Relaxed structures from a DFT study of Cu at the coincidence interface of Ir(111) with β-Si3N4(0001)

They can include metastable forms and reference structures, such as a clean host or a free molecule. Learned potentials proposed many of the starting structures, and made any amorphous part.

A slab (CuIr125N96Si72), relaxed in r2SCAN with the first 67 atoms held:
294
Lattice="13.5935 0 0 -6.7967 11.7723 0 0 0 34.08" pbc="T T F"
N 4.512 0.007 15.265
N 11.263 1.143 15.309
N 2.021 1.412 15.267
N 6.974 1.462 15.267
Si 5.238 1.579 15.294
N 4.63 4.959 15.343
N 0.153 5.286 15.309
N 8.916 5.365 15.309
N -2.256 8.92 15.267
N 1.944 9.202 15.343
N 6.962 9.406 15.343
Si -1.286 10.365 15.294
Si -4.009 11.622 15.294
Si -1.24 2.526 15.41
Si 9.57 3.73 15.41
Si -1.59 5.539 15.41
Si 5.612 6.444 15.424
Si 2.74 7.608 15.424
Si 5.184 9.514 15.424
N 11.308 3.931 15.517
N 4.512 7.856 15.495
Si 10.638 0.276 16.682
Si 7.883 1.437 16.733
Si 1.588 2.211 16.733
N 4.718 2.366 16.71
N 2.419 3.825 16.675
Si 4.221 4.007 16.731
Si 1.216 5.178 16.682
Si 8.479 6.34 16.682
N 6.784 6.451 16.665
N 2.16 6.59 16.665
N -4.545 8.058 16.675
Si -2.731 8.146 16.733
Si 7.99 9.528 16.731
Si 1.325 10.032 16.731
N -0.345 10.422 16.71
N 4.593 10.525 16.665
N -4.431 10.778 16.71
N 2.068 11.683 16.675
N -0.155 2.509 16.801
N 9.012 2.798 16.801
N -2.118 6.487 16.801
Ir 4.514 1.592 18.641
Ir 10.074 1.666 18.585
Ir 0.295 3.995 18.585
Ir 9.963 6.134 18.585
Ir -3.658 10.989 18.641
Ir -0.913 10.986 18.641
Ir -0.835 1.588 18.661
Ir 8.554 3.848 18.661
Ir 7.115 6.255 18.73
Ir -0.98 6.359 18.661
Ir 1.825 6.401 18.73
Ir 4.596 10.91 18.73
Ir 11.308 3.931 18.84
Ir 3.032 3.961 18.783
Ir 5.827 3.951 18.783
Ir 8.624 8.521 18.783
Ir 0.473 8.669 18.783
Ir 7.236 10.947 18.783
Ir 1.879 11.084 18.783
Ir 1.815 1.53 18.889
Ir 7.179 1.582 18.889
Ir 4.49 6.31 18.857
Ir 3.184 8.647 18.857
Ir 5.862 8.61 18.857
Ir -2.255 8.682 18.889
N 4.542 0.036 6.504
Cu 6.426 3.687 6.458
N 11.276 3.961 6.523
N 4.501 7.818 6.524
N 11.28 1.111 6.709
N 2.069 1.448 6.7
N 6.981 1.757 6.74
N 4.797 4.863 6.738
N 8.596 5.219 6.724
N 0.187 5.353 6.709
N -2.29 8.944 6.714
N 6.966 9.225 6.706
N 2.059 9.303 6.71
Si 5.309 1.642 6.787
Si 2.84 0.06 6.938
Si 12.109 2.458 6.96
Si 9.585 3.96 6.987
Si -1.395 5.392 6.957
Si 5.37 6.378 6.99
Si 2.8 7.907 6.958
Si 5.386 9.298 6.957
Si -1.483 10.312 6.954
N 9.022 0.029 8.042
Si 10.79 0.211 8.049
Si 1.543 2.321 8.04
N 2.266 3.953 8.036
N 9.042 7.83 8.039
Si -2.795 8.05 8.049
Si 7.999 9.273 8.043
Si 8.003 1.473 8.085
N -0.251 2.554 8.141
Si 4.02 4.09 8.101
Si 1.205 5.363 8.056
Si 8.305 6.226 8.081
N -2.12 6.376 8.143
N 2.318 6.78 8.141
Si 1.526 10.177 8.055
N 4.695 10.318 8.14
N -0.25 10.421 8.131
N -4.513 10.716 8.118
N 4.645 2.441 8.197
N 9.134 2.856 8.197
N 6.545 6.514 8.202
N -2.3 11.763 9.529
N 11.335 1.015 9.568
N 1.965 1.449 9.556
N 7.015 1.483 9.569
Si 5.239 1.617 9.607
Si -1.239 2.466 9.623
N -2.271 3.934 9.557
N 4.535 4.961 9.578
N 0.232 5.422 9.566
N 8.777 5.362 9.579
Si -1.535 5.562 9.626
Si 2.729 7.696 9.626
N 4.509 7.871 9.552
N -2.259 8.857 9.559
N 1.972 9.296 9.563
N 7.026 9.336 9.563
Si 5.263 9.499 9.621
Si -1.252 10.319 9.604
Si -4.083 11.609 9.597
Si 9.546 3.762 9.656
Si 5.543 6.42 9.658
N 9.045 0.005 11.001
Si 10.808 0.191 11.015
Si 8.002 1.438 11.012
Si 1.523 2.317 11.003
N -0.248 2.489 11.041
N 4.748 2.498 11.023
N 2.247 3.937 10.999
Si 4.011 4.117 11.026
Si 1.209 5.373 11.014
Si 8.322 6.24 11.025
N -2.053 6.415 11.039
N 2.244 6.819 11.035
N 9.04 7.856 11.002
Si -2.79 8.037 11.005
Si 7.996 9.291 11.015
Si 1.525 10.159 11.016
N -0.245 10.328 11.012
N 4.749 10.346 11.038
N -4.571 10.74 11.012
N 9.043 2.887 11.056
N 6.551 6.415 11.056
N 4.511 0.007 12.418
N 2.001 1.445 12.436
N 7.01 1.462 12.443
N 0.209 5.39 12.449
N -2.274 8.887 12.437
N 11.324 1.045 12.451
Si 5.236 1.629 12.458
Si -1.245 2.492 12.495
Si 9.544 3.75 12.506
N 11.309 3.932 12.494
N 4.528 4.975 12.463
N 8.803 5.362 12.456
Si -1.557 5.551 12.496
Si 5.556 6.424 12.509
Si 2.748 7.669 12.497
N 4.512 7.856 12.486
N 2.008 9.283 12.456
N 6.998 9.31 12.457
Si 5.231 9.479 12.496
Si -1.244 10.341 12.453
Si -4.053 11.598 12.451
Si 10.815 0.196 13.9
Si 8.01 1.443 13.886
Si 1.518 2.317 13.883
N -0.255 2.484 13.926
N 4.743 2.5 13.875
N 9.04 2.896 13.932
N 2.251 3.941 13.919
Si 4.03 4.121 13.915
Si 1.197 5.371 13.9
Si 8.322 6.229 13.904
N -2.046 6.414 13.926
N 6.561 6.425 13.919
N 2.248 6.798 13.912
N 9.032 7.856 13.919
Si -2.789 8.033 13.883
Si 7.985 9.307 13.911
Si 1.519 10.138 13.911
N -0.242 10.332 13.87
N 4.728 10.345 13.913
N -4.56 10.735 13.869
N 2.253 11.77 13.919
Ir 11.317 0.819 20.841
Ir 0.403 5.487 20.843
Ir 8.613 5.475 20.842
Ir 0.422 0.786 20.996
Ir 3.198 0.764 20.95
Ir 5.829 0.762 20.952
Ir 8.602 0.817 21.022
Ir -0.931 3.138 21.005
Ir 1.762 3.138 21.02
Ir 4.486 3.136 20.956
Ir 9.948 3.147 21.005
Ir 7.237 3.155 20.995
Ir -2.279 5.496 21.005
Ir 3.114 5.493 20.972
Ir 5.867 5.467 20.986
Ir -3.623 7.824 21.02
Ir -0.918 7.839 20.997
Ir 7.252 7.819 20.972
Ir 1.773 7.87 20.984
Ir 4.512 7.851 21.019
Ir -4.985 10.185 20.954
Ir 0.444 10.231 20.955
Ir 3.17 10.242 20.974
Ir 5.898 10.216 20.986
Ir -2.286 10.257 20.953
Ir 1.791 -0.001 23.195
Ir 4.513 0.003 23.217
Ir 7.23 0.009 23.179
Ir 9.956 -0.001 23.189
Ir 0.423 2.351 23.203
Ir 3.149 2.353 23.18
Ir 5.869 2.362 23.196
Ir 8.591 2.371 23.204
Ir 11.303 2.352 23.188
Ir -0.917 4.709 23.185
Ir 1.794 4.721 23.189
Ir 4.5 4.707 23.187
Ir 7.222 4.724 23.196
Ir 9.948 4.72 23.186
Ir -2.273 7.059 23.204
Ir 0.449 7.068 23.196
Ir 3.142 7.075 23.193
Ir 5.87 7.053 23.193
Ir 8.583 7.062 23.19
Ir -3.638 9.418 23.178
Ir -0.92 9.42 23.195
Ir 1.795 9.435 23.186
Ir 4.526 9.426 23.194
Ir 7.243 9.414 23.186
Ir 5.867 11.762 23.195
Ir 1.791 1.57 25.412
Ir 4.506 1.572 25.39
Ir 7.228 1.578 25.413
Ir 9.953 1.58 25.393
Ir 12.666 1.571 25.403
Ir 0.428 3.928 25.392
Ir 3.143 3.927 25.395
Ir 5.871 3.93 25.4
Ir 8.589 3.933 25.403
Ir 11.309 3.928 25.404
Ir -0.921 6.281 25.403
Ir 1.788 6.281 25.404
Ir 4.511 6.282 25.403
Ir 7.235 6.278 25.404
Ir 9.953 6.277 25.394
Ir -2.279 8.637 25.413
Ir 0.436 8.636 25.401
Ir 3.154 8.639 25.401
Ir 5.874 8.635 25.402
Ir 8.598 8.629 25.395
Ir -3.638 10.987 25.391
Ir -0.924 10.998 25.39
Ir 1.798 11.001 25.396
Ir 4.514 10.998 25.404
Ir 7.23 10.991 25.4
Ir 0.437 0.785 27.582
Ir 3.156 0.786 27.575
Ir 5.87 0.786 27.576
Ir 8.591 0.794 27.575
Ir 11.305 0.786 27.575
Ir -0.929 3.146 27.576
Ir 1.787 3.139 27.573
Ir 4.513 3.145 27.56
Ir 7.228 3.143 27.579
Ir 9.954 3.146 27.577
Ir -2.284 5.491 27.577
Ir 0.439 5.494 27.576
Ir 3.15 5.498 27.569
Ir 5.871 5.494 27.576
Ir 8.591 5.501 27.576
Ir -3.638 7.849 27.573
Ir 7.232 7.848 27.569
Ir -0.926 7.855 27.579
Ir 1.79 7.852 27.575
Ir 4.513 7.852 27.576
Ir -5.006 10.206 27.56
Ir -2.284 10.209 27.578
Ir 0.437 10.204 27.56
Ir 3.155 10.208 27.569
Ir 5.876 10.21 27.575

A slab (CuIr125N96Si72), relaxed in r2SCAN with the first 67 atoms held:
294
Lattice="13.5935 0 0 -6.7967 11.7723 0 0 0 34.08" pbc="T T F"
N 4.512 0.007 15.265
N 11.263 1.143 15.309
N 2.021 1.412 15.267
N 6.974 1.462 15.267
Si 5.238 1.579 15.294
N 4.63 4.959 15.343
N 0.153 5.286 15.309
N 8.916 5.365 15.309
N -2.256 8.92 15.267
N 1.944 9.202 15.343
N 6.962 9.406 15.343
Si -1.286 10.365 15.294
Si -4.009 11.622 15.294
Si -1.24 2.526 15.41
Si 9.57 3.73 15.41
Si -1.59 5.539 15.41
Si 5.612 6.444 15.424
Si 2.74 7.608 15.424
Si 5.184 9.514 15.424
N 11.308 3.931 15.517
N 4.512 7.856 15.495
Si 10.638 0.276 16.682
Si 7.883 1.437 16.733
Si 1.588 2.211 16.733
N 4.718 2.366 16.71
N 2.419 3.825 16.675
Si 4.221 4.007 16.731
Si 1.216 5.178 16.682
Si 8.479 6.34 16.682
N 6.784 6.451 16.665
N 2.16 6.59 16.665
N -4.545 8.058 16.675
Si -2.731 8.146 16.733
Si 7.99 9.528 16.731
Si 1.325 10.032 16.731
N -0.345 10.422 16.71
N 4.593 10.525 16.665
N -4.431 10.778 16.71
N 2.068 11.683 16.675
N -0.155 2.509 16.801
N 9.012 2.798 16.801
N -2.118 6.487 16.801
Ir 4.514 1.592 18.641
Ir 10.074 1.666 18.585
Ir 0.295 3.995 18.585
Ir 9.963 6.134 18.585
Ir -3.658 10.989 18.641
Ir -0.913 10.986 18.641
Ir -0.835 1.588 18.661
Ir 8.554 3.848 18.661
Ir 7.115 6.255 18.73
Ir -0.98 6.359 18.661
Ir 1.825 6.401 18.73
Ir 4.596 10.91 18.73
Ir 11.308 3.931 18.84
Ir 3.032 3.961 18.783
Ir 5.827 3.951 18.783
Ir 8.624 8.521 18.783
Ir 0.473 8.669 18.783
Ir 7.236 10.947 18.783
Ir 1.879 11.084 18.783
Ir 1.815 1.53 18.889
Ir 7.179 1.582 18.889
Ir 4.49 6.31 18.857
Ir 3.184 8.647 18.857
Ir 5.862 8.61 18.857
Ir -2.255 8.682 18.889
N 4.474 0.019 6.503
N 11.3 3.889 6.522
N 4.551 7.865 6.524
Cu -6.417 11.593 6.454
N 11.546 0.941 6.723
N 1.765 1.271 6.739
N 6.971 1.421 6.713
N 4.485 5.008 6.71
N 0.173 5.317 6.708
N 8.842 5.361 6.709
N -2.31 8.943 6.699
N 2.099 9.296 6.707
N 6.961 9.599 6.737
Si -4.095 11.653 6.79
Si -1.493 10.305 6.937
Si 5.383 1.437 6.953
Si 12.146 2.424 6.985
Si 9.599 3.972 6.957
Si -1.409 5.361 6.96
Si 5.324 6.347 6.958
Si 2.827 7.891 6.957
Si 5.363 9.339 6.989
N 9.065 0.019 8.04
Si 7.997 1.43 8.049
N 2.238 3.902 8.041
Si 1.197 5.342 8.049
N 9.015 7.862 8.036
Si -2.803 8.052 8.04
Si 1.541 10.167 8.043
Si 10.822 0.183 8.081
Si 1.497 2.297 8.085
N 4.672 2.449 8.13
N 9.11 2.852 8.143
Si 3.994 4.109 8.055
Si 8.325 6.238 8.055
N -2.109 6.381 8.14
N 6.541 6.493 8.14
N 2.288 6.783 8.14
Si 8.019 9.312 8.101
N -0.248 10.381 8.118
N -0.266 2.584 8.196
N 4.658 10.288 8.202
N -4.457 10.677 8.198
N 4.535 0.003 9.528
N 11.336 1.023 9.58
N 1.983 1.437 9.568
N 7.031 1.492 9.559
Si 5.261 1.632 9.604
Si 9.522 3.765 9.626
N 11.3 3.942 9.557
N 4.535 4.936 9.563
N 0.228 5.413 9.567
N 8.76 5.366 9.566
Si -1.538 5.569 9.623
Si 5.542 6.391 9.626
Si 2.713 7.684 9.621
N 4.5 7.845 9.551
N -2.259 8.853 9.556
N 1.974 9.293 9.563
N 7.007 9.323 9.578
Si -1.237 10.307 9.597
Si -4.042 11.604 9.608
Si -1.256 2.489 9.655
Si 5.24 9.467 9.657
N 9.044 0.004 11.002
Si 10.803 0.19 11.025
Si 8.006 1.442 11.005
Si 1.529 2.315 11.012
N 4.75 2.5 11.012
N 9.042 2.891 11.039
N 2.247 3.934 11.001
Si 4.011 4.117 11.016
Si 1.205 5.368 11.014
Si 8.314 6.237 11.014
N -2.053 6.416 11.04
N 6.543 6.409 11.035
N 2.237 6.816 11.038
N 9.038 7.854 10.999
Si -2.79 8.037 11.003
Si 8 9.291 11.026
Si 1.527 10.155 11.015
N -0.241 10.32 11.012
N -4.559 10.738 11.023
N -0.247 2.492 11.056
N 4.74 10.341 11.056
N 4.513 0.007 12.417
N 2.004 1.444 12.443
N 7.012 1.464 12.437
N 8.798 5.362 12.448
N -2.274 8.886 12.436
N 11.323 1.046 12.456
Si 5.238 1.628 12.453
Si -1.245 2.493 12.506
Si 9.542 3.751 12.496
N 11.308 3.931 12.494
N 4.528 4.973 12.456
N 0.207 5.388 12.451
Si -1.558 5.551 12.495
Si 5.556 6.421 12.497
Si 2.747 7.667 12.496
N 4.512 7.855 12.486
N 2.01 9.281 12.457
N 6.998 9.31 12.463
Si 5.23 9.476 12.508
Si -1.243 10.339 12.451
Si -4.052 11.596 12.458
Si 10.812 0.196 13.904
Si 8.009 1.444 13.884
Si 1.52 2.319 13.886
N -0.253 2.485 13.932
N 4.744 2.5 13.87
N 9.04 2.897 13.926
N 2.252 3.942 13.919
Si 4.032 4.122 13.911
Si 1.197 5.372 13.9
Si 8.321 6.227 13.9
N -2.047 6.413 13.926
N 6.56 6.424 13.912
N 2.248 6.797 13.913
N 9.033 7.854 13.919
Si -2.788 8.032 13.883
Si 7.987 9.305 13.915
Si 1.518 10.137 13.911
N -0.242 10.331 13.869
N 4.726 10.346 13.919
N -4.559 10.733 13.874
N 2.251 11.77 13.919
Ir 11.316 0.82 20.841
Ir 0.402 5.487 20.843
Ir 8.613 5.475 20.842
Ir 0.422 0.786 20.995
Ir 3.198 0.764 20.95
Ir 5.829 0.762 20.951
Ir 8.602 0.817 21.022
Ir -0.931 3.138 21.005
Ir 1.762 3.138 21.02
Ir 4.485 3.137 20.956
Ir 9.948 3.147 21.005
Ir 7.237 3.155 20.995
Ir -2.279 5.496 21.005
Ir 3.113 5.493 20.972
Ir 5.866 5.467 20.986
Ir -3.624 7.824 21.02
Ir -0.919 7.839 20.997
Ir 7.251 7.819 20.972
Ir 1.772 7.87 20.984
Ir 4.512 7.851 21.019
Ir -4.985 10.185 20.954
Ir 0.444 10.232 20.955
Ir 3.17 10.242 20.974
Ir 5.898 10.217 20.986
Ir -2.286 10.257 20.953
Ir 1.79 -0.001 23.195
Ir 4.512 0.003 23.217
Ir 7.23 0.009 23.179
Ir 9.955 -0.001 23.189
Ir 0.422 2.351 23.203
Ir 3.149 2.353 23.18
Ir 5.869 2.363 23.196
Ir 8.591 2.371 23.204
Ir 11.303 2.352 23.188
Ir -0.918 4.71 23.185
Ir 1.793 4.722 23.189
Ir 4.499 4.707 23.187
Ir 7.222 4.724 23.196
Ir 9.948 4.72 23.186
Ir -2.273 7.059 23.204
Ir 0.448 7.068 23.196
Ir 3.142 7.075 23.193
Ir 5.87 7.054 23.193
Ir 8.582 7.062 23.19
Ir -3.638 9.419 23.178
Ir -0.92 9.421 23.195
Ir 1.795 9.436 23.186
Ir 4.526 9.426 23.194
Ir 7.243 9.414 23.186
Ir 5.867 11.763 23.195
Ir 1.791 1.57 25.412
Ir 4.506 1.572 25.39
Ir 7.227 1.579 25.413
Ir 9.952 1.58 25.393
Ir 12.665 1.572 25.403
Ir 0.427 3.929 25.392
Ir 3.143 3.927 25.395
Ir 5.871 3.931 25.4
Ir 8.589 3.933 25.403
Ir 11.309 3.928 25.404
Ir -0.921 6.281 25.403
Ir 1.788 6.282 25.404
Ir 4.51 6.282 25.403
Ir 7.235 6.279 25.404
Ir 9.953 6.277 25.394
Ir -2.279 8.638 25.412
Ir 0.435 8.637 25.401
Ir 3.154 8.639 25.401
Ir 5.874 8.636 25.402
Ir 8.597 8.629 25.395
Ir -3.639 10.988 25.391
Ir -0.924 10.999 25.39
Ir 1.797 11.002 25.396
Ir 4.514 10.998 25.404
Ir 7.23 10.991 25.4
Ir 0.436 0.785 27.582
Ir 3.156 0.786 27.575
Ir 5.869 0.786 27.576
Ir 8.59 0.795 27.575
Ir 11.304 0.787 27.575
Ir -0.929 3.146 27.576
Ir 1.787 3.139 27.573
Ir 4.513 3.146 27.56
Ir 7.228 3.143 27.579
Ir 9.953 3.146 27.577
Ir -2.284 5.492 27.577
Ir 0.438 5.495 27.576
Ir 3.149 5.498 27.569
Ir 5.871 5.494 27.576
Ir 8.591 5.502 27.576
Ir -3.638 7.85 27.573
Ir 7.231 7.848 27.569
Ir -0.926 7.855 27.579
Ir 1.79 7.852 27.575
Ir 4.512 7.852 27.576
Ir -5.006 10.206 27.56
Ir -2.285 10.209 27.578
Ir 0.437 10.205 27.56
Ir 3.155 10.209 27.569
Ir 5.876 10.21 27.575

A slab (CuIr124N96Si72), relaxed in r2SCAN with the first 67 atoms held:
293
Lattice="13.5935 0 0 -6.7967 11.7723 0 0 0 34.08" pbc="T T F"
N 4.512 0.007 15.265
N 11.263 1.143 15.309
N 2.021 1.412 15.267
N 6.974 1.462 15.267
Si 5.238 1.579 15.294
N 4.63 4.959 15.343
N 0.153 5.286 15.309
N 8.916 5.365 15.309
N -2.256 8.92 15.267
N 1.944 9.202 15.343
N 6.962 9.406 15.343
Si -1.286 10.365 15.294
Si -4.009 11.622 15.294
Si -1.24 2.526 15.41
Si 9.57 3.73 15.41
Si -1.59 5.539 15.41
Si 5.612 6.444 15.424
Si 2.74 7.608 15.424
Si 5.184 9.514 15.424
N 11.308 3.931 15.517
N 4.512 7.856 15.495
Si 10.638 0.276 16.682
Si 7.883 1.437 16.733
Si 1.588 2.211 16.733
N 4.718 2.366 16.71
N 2.419 3.825 16.675
Si 4.221 4.007 16.731
Si 1.216 5.178 16.682
Si 8.479 6.34 16.682
N 6.784 6.451 16.665
N 2.16 6.59 16.665
N -4.545 8.058 16.675
Si -2.731 8.146 16.733
Si 7.99 9.528 16.731
Si 1.325 10.032 16.731
N -0.345 10.422 16.71
N 4.593 10.525 16.665
N -4.431 10.778 16.71
N 2.068 11.683 16.675
N -0.155 2.509 16.801
N 9.012 2.798 16.801
N -2.118 6.487 16.801
Ir 4.514 1.592 18.641
Ir 10.074 1.666 18.585
Ir 0.295 3.995 18.585
Ir 9.963 6.134 18.585
Ir -3.658 10.989 18.641
Ir -0.913 10.986 18.641
Ir -0.835 1.588 18.661
Ir 8.554 3.848 18.661
Ir 7.115 6.255 18.73
Ir -0.98 6.359 18.661
Ir 1.825 6.401 18.73
Ir 4.596 10.91 18.73
Ir 11.308 3.931 18.84
Ir 3.032 3.961 18.783
Ir 5.827 3.951 18.783
Ir 8.624 8.521 18.783
Ir 0.473 8.669 18.783
Ir 7.236 10.947 18.783
Ir 1.879 11.084 18.783
Ir 1.815 1.53 18.889
Ir 7.179 1.582 18.889
Ir 4.49 6.31 18.857
Ir 3.184 8.647 18.857
Ir 5.862 8.61 18.857
Ir -2.255 8.682 18.889
N 4.512 0.007 6.501
N 11.309 3.931 6.519
N 4.512 7.855 6.52
N 11.291 1.085 6.722
N 2.057 1.45 6.714
N 6.989 1.411 6.714
N 4.492 5.014 6.718
N 0.189 5.34 6.722
N 8.852 5.369 6.722
N -2.307 8.932 6.714
N 2.061 9.293 6.718
N 6.983 9.259 6.718
Si 2.811 0.054 6.942
Si 5.403 1.457 6.942
Si -1.474 10.283 6.942
Si 12.119 2.436 6.958
Si 9.608 3.976 6.958
Si -1.395 5.381 6.958
Si 5.324 6.362 6.957
Si 2.812 7.899 6.957
Si 5.399 9.306 6.957
N 9.045 0.006 8.085
Si 10.8 0.193 8.063
Si 8.006 1.432 8.056
Si 1.53 2.321 8.056
N 4.709 2.465 8.14
N 2.246 3.933 8.085
Si 4.001 4.121 8.059
Si 1.207 5.36 8.063
Si 8.325 6.241 8.063
N 9.041 7.854 8.085
Si -2.798 8.04 8.056
Si 8.001 9.281 8.059
Si 1.533 10.165 8.059
N -0.255 10.379 8.14
N -4.513 10.721 8.14
N -0.256 2.537 8.157
N 9.087 2.872 8.157
N -2.091 6.385 8.157
N 6.54 6.459 8.158
N 2.288 6.797 8.158
N 4.707 10.31 8.158
N 4.512 0.007 9.529
N 11.335 1.014 9.582
N 1.973 1.447 9.572
N 7.028 1.486 9.572
Si 5.262 1.638 9.603
Si -1.248 2.468 9.625
Si 9.523 3.765 9.625
N 11.309 3.931 9.56
N 4.535 4.943 9.579
N 0.228 5.413 9.582
N 8.769 5.367 9.582
Si -1.536 5.56 9.625
Si 5.549 6.394 9.625
Si 2.728 7.689 9.625
N 4.512 7.855 9.558
N -2.262 8.861 9.572
N 1.978 9.292 9.579
N 7.023 9.332 9.579
Si 5.26 9.484 9.625
Si -1.248 10.314 9.603
Si -4.073 11.614 9.603
N 9.046 0.005 11.026
Si 10.808 0.187 11.016
Si 8.009 1.441 11.006
Si 1.522 2.318 11.006
N -0.251 2.49 11.049
N 4.748 2.5 11.021
N 9.043 2.89 11.049
N 2.247 3.935 11.026
Si 4.01 4.12 11.016
Si 1.208 5.37 11.016
Si 8.316 6.237 11.016
N -2.054 6.414 11.049
N 6.546 6.411 11.047
N 2.244 6.816 11.047
N 9.039 7.854 11.026
Si -2.792 8.035 11.006
Si 7.998 9.288 11.016
Si 1.528 10.158 11.016
N -0.244 10.328 11.02
N 4.745 10.339 11.047
N -4.562 10.738 11.021
N 4.512 0.007 12.428
N 2 1.443 12.445
N 7.012 1.465 12.445
N -2.272 8.886 12.445
N 11.325 1.043 12.459
Si 5.238 1.629 12.451
Si -1.246 2.492 12.494
Si 9.543 3.751 12.494
N 11.309 3.931 12.508
N 4.529 4.974 12.465
N 0.208 5.39 12.459
N 8.799 5.361 12.459
Si -1.558 5.55 12.494
Si 5.557 6.423 12.496
Si 2.749 7.667 12.496
N 4.512 7.855 12.501
N 2.008 9.281 12.465
N 6.999 9.311 12.465
Si 5.23 9.476 12.496
Si -1.244 10.34 12.451
Si -4.052 11.598 12.451
Si 10.815 0.194 13.895
Si 8.011 1.446 13.879
Si 1.517 2.318 13.879
N -0.255 2.484 13.935
N 4.743 2.499 13.879
N 9.041 2.897 13.936
N 2.251 3.941 13.936
Si 4.031 4.121 13.905
Si 1.199 5.372 13.895
Si 8.319 6.228 13.895
N -2.047 6.413 13.935
N 6.559 6.425 13.922
N 2.25 6.797 13.922
N 9.033 7.855 13.936
Si -2.789 8.03 13.879
Si 7.987 9.306 13.905
Si 1.518 10.139 13.905
N -0.243 10.334 13.879
N 4.727 10.344 13.922
N -4.558 10.734 13.879
N 2.252 11.771 13.936
Ir 11.319 0.823 20.838
Ir 0.405 5.488 20.844
Ir 8.613 5.475 20.841
Ir 0.421 0.786 21
Ir 3.202 0.764 20.953
Ir 5.831 0.763 20.955
Ir 8.608 0.82 21.017
Ir -0.931 3.141 21
Ir 1.765 3.138 21.02
Ir 4.486 3.136 20.956
Ir 9.95 3.148 21.004
Ir 7.243 3.157 20.99
Ir -2.277 5.498 20.998
Ir 3.114 5.494 20.971
Ir 5.868 5.467 20.984
Ir -3.624 7.828 21.026
Ir -0.916 7.841 20.997
Ir 7.252 7.82 20.969
Ir 1.773 7.872 20.982
Ir 4.513 7.851 21.019
Ir -4.978 10.189 20.954
Ir 0.445 10.233 20.955
Ir 3.172 10.244 20.971
Ir 5.901 10.216 20.984
Ir -2.285 10.259 20.954
Ir 1.787 0.003 23.191
Ir 4.511 0.001 23.22
Ir 7.234 0.01 23.178
Ir 9.956 -0.001 23.187
Ir 3.151 2.341 23.186
Ir 0.424 2.353 23.203
Ir 5.872 2.363 23.195
Ir 8.591 2.372 23.201
Ir 11.306 2.352 23.184
Ir -0.917 4.71 23.183
Ir 1.796 4.72 23.187
Ir 4.499 4.705 23.184
Ir 7.222 4.724 23.194
Ir 9.949 4.723 23.181
Ir -2.27 7.059 23.205
Ir 0.451 7.071 23.195
Ir 3.143 7.075 23.193
Ir 5.869 7.055 23.191
Ir 8.581 7.06 23.189
Ir -3.635 9.408 23.168
Ir -0.928 9.428 23.202
Ir 1.795 9.436 23.185
Ir 4.529 9.425 23.192
Ir 7.253 9.421 23.189
Ir 5.864 11.763 23.194
Cu -3.644 10.985 25.343
Ir 1.791 1.563 25.411
Ir 4.509 1.566 25.391
Ir 7.234 1.58 25.401
Ir 9.954 1.583 25.39
Ir 12.662 1.573 25.393
Ir 0.425 3.936 25.388
Ir 3.144 3.925 25.395
Ir 5.877 3.938 25.398
Ir 8.596 3.932 25.398
Ir 11.306 3.927 25.398
Ir -0.915 6.275 25.4
Ir 1.792 6.283 25.404
Ir 4.51 6.284 25.402
Ir 7.231 6.273 25.4
Ir 9.954 6.275 25.385
Ir -2.281 8.646 25.411
Ir 0.437 8.639 25.402
Ir 3.155 8.638 25.4
Ir 5.875 8.638 25.402
Ir 8.601 8.634 25.393
Ir -0.92 11.002 25.394
Ir 1.808 11.002 25.395
Ir 4.506 10.999 25.401
Ir 7.23 10.995 25.399
Ir 3.159 0.764 27.536
Ir -4.987 10.215 27.524
Ir -2.302 10.222 27.542
Ir 0.446 0.781 27.564
Ir 5.864 0.784 27.56
Ir 8.59 0.797 27.572
Ir 11.308 0.789 27.571
Ir -0.929 3.144 27.572
Ir 1.783 3.14 27.566
Ir 4.521 3.144 27.553
Ir 7.233 3.142 27.575
Ir 9.956 3.148 27.576
Ir -2.284 5.492 27.573
Ir 0.444 5.497 27.578
Ir 3.151 5.494 27.569
Ir 5.868 5.497 27.579
Ir 8.594 5.501 27.572
Ir 7.238 7.845 27.561
Ir -3.636 7.862 27.554
Ir -0.927 7.853 27.572
Ir 1.787 7.854 27.575
Ir 4.519 7.855 27.575
Ir 0.444 10.21 27.554
Ir 3.157 10.203 27.574
Ir 5.873 10.214 27.568
